Relaxed structures from a DFT study of Zr on Ni's site in NiSi (Pnma)

They can include metastable forms and reference structures, such as a clean host or a free molecule. Learned potentials proposed many of the starting structures, and made any amorphous part.

A periodic cell (Ni47Si48Zr), relaxed in PBEsol:
96
Lattice="0 0 -11.022 0 -10.0772 -5.511 -10.1986 0 -5.511" pbc="T T T"
Ni -10.148 -9.25 -21.016
Si -9.29 -9.253 -18.797
Si -9.312 -5.897 -18.831
Ni -7.701 -7.554 -18.252
Ni -5.154 -7.524 -17.569
Si -6.75 -9.214 -17.009
Si -6.752 -5.875 -16.986
Si -3.482 -7.533 -16.069
Si -8.568 -4.227 -16.079
Si -8.568 -0.816 -16.08
Si -8.558 -7.537 -16.049
Ni -10.126 -9.227 -15.503
Ni -5.051 -9.188 -15.537
Ni -10.149 -5.87 -15.505
Ni -5.051 -5.768 -15.472
Ni -10.138 -2.521 -15.506
Ni -7.627 -2.521 -14.878
Ni -7.603 -9.204 -14.821
Ni -2.486 -9.205 -14.825
Ni -2.45 -5.986 -14.751
Ni -7.609 -5.867 -14.785
Si -6.009 -7.515 -14.274
Si -0.866 -7.586 -14.245
Si -6.038 -4.175 -14.141
Si -6.038 -0.868 -14.141
Si -4.189 -9.179 -13.38
Si -9.312 -9.224 -13.32
Si -9.29 -5.867 -13.286
Si -4.18 -5.883 -13.265
Si -9.279 -2.521 -13.312
Si -4.201 -2.521 -13.214
Ni -7.701 -7.566 -12.741
Ni -2.581 -7.568 -12.738
Ni -7.718 -4.2 -12.698
Ni -2.601 -4.2 -12.724
Ni -7.718 -0.842 -12.698
Ni -2.602 -0.843 -12.724
Ni -5.154 -7.596 -12.059
Ni -0.035 -7.549 -12.051
Ni -0.072 -4.207 -12.058
Ni -5.155 -4.225 -11.973
Ni -5.155 -0.818 -11.973
Si -6.752 -9.245 -11.476
Si -1.575 -9.208 -11.525
Si -6.75 -5.906 -11.498
Si -1.636 -5.881 -11.502
Si -6.736 -2.521 -11.466
Si -1.649 -2.521 -11.479
Si -3.482 -7.586 -10.558
Si -8.558 -7.583 -10.538
Si -8.568 -4.195 -10.506
Si -3.454 -4.209 -10.509
Si -8.568 -0.848 -10.506
Si -3.455 -0.834 -10.509
Ni -5.051 -9.352 -9.961
Ni -10.126 -5.893 -9.992
Ni -5.051 -5.932 -10.026
Ni -10.169 -2.521 -9.982
Ni -5.055 -2.521 -9.951
Ni -7.609 -9.253 -9.274
Ni -7.603 -5.916 -9.31
Ni -2.485 -5.915 -9.314
Ni -7.599 -2.521 -9.263
Ni -2.514 -2.521 -9.269
Ni -2.45 -9.134 -9.24
Si -6.009 -7.606 -8.763
Si -6.013 -4.253 -8.786
Si -0.904 -4.201 -8.752
Si -6.013 -0.79 -8.786
Si -0.904 -0.842 -8.752
Si -0.866 -7.534 -8.734
Si -4.189 -5.941 -7.869
Si -4.18 -9.236 -7.755
Si -9.31 -2.522 -7.785
Si -4.231 -2.521 -7.757
Ni -7.744 -4.283 -7.299
Ni -2.593 -4.226 -7.264
Ni -7.744 -0.76 -7.299
Ni -2.593 -0.816 -7.264
Ni -2.581 -7.552 -7.227
Ni -5.146 -4.333 -6.644
Ni -5.146 -0.71 -6.644
Ni -0.035 -7.571 -6.541
Ni -0.041 -4.186 -6.537
Ni -0.041 -0.857 -6.537
Si -6.943 -2.522 -6.204
Si -1.636 -9.239 -5.991
Si -1.575 -5.912 -6.013
Si -1.658 -2.521 -6.013
Si -3.272 -4.441 -5.082
Si -3.272 -0.603 -5.082
Zr -4.897 -2.522 -4.76
Ni -2.466 -2.521 -3.812
Si -0.921 -4.216 -3.232
Si -0.921 -0.826 -3.232
Ni -0.072 -0.836 -1.036
